Relaxed structures from a DFT study of gaseous GeMe(NH2)3; name: triamino(methyl)germane

They can include metastable forms and fragments. An ion may have rearranged or come apart. Learned potentials proposed many of the starting structures.

The neutral form of GeMe(NH2)3 (1 C, 1 Ge, 9 H and 3 N atoms, singlet), relaxed in ωB97X-D3(BJ):
14
pbc="F F F"
Ge -0.096 0.007 0.127
C 0.968 0.373 -1.456
H 1.715 1.15 -1.24
H 0.322 0.716 -2.277
H 1.497 -0.534 -1.788
N -1.4 -1.193 -0.367
H -2.002 -1.505 0.384
H -1.083 -1.995 -0.895
N -1.074 1.358 0.879
H -0.532 2.12 1.261
H -1.822 1.72 0.303
N 1.077 -0.426 1.475
H 0.644 -0.685 2.352
H 1.787 -1.106 1.24

The cation of GeMe(NH2)3 (1 C, 1 Ge, 9 H and 3 N atoms, charge +1, doublet), relaxed in ωB97X-D3(BJ):
14
pbc="F F F"
Ge 0.194 -0.034 0.112
C 1.217 0.26 -1.469
H 1.895 1.112 -1.319
H 0.554 0.475 -2.319
H 1.811 -0.637 -1.696
N -1.266 -1.188 -0.137
H -1.761 -1.597 0.65
H -1.834 -1.174 -0.978
N -1.14 1.251 0.403
H -1.606 1.341 1.3
H -1.688 1.647 -0.353
N 1.025 -0.413 1.626
H 2.029 -0.479 1.669
H 0.571 -0.565 2.511
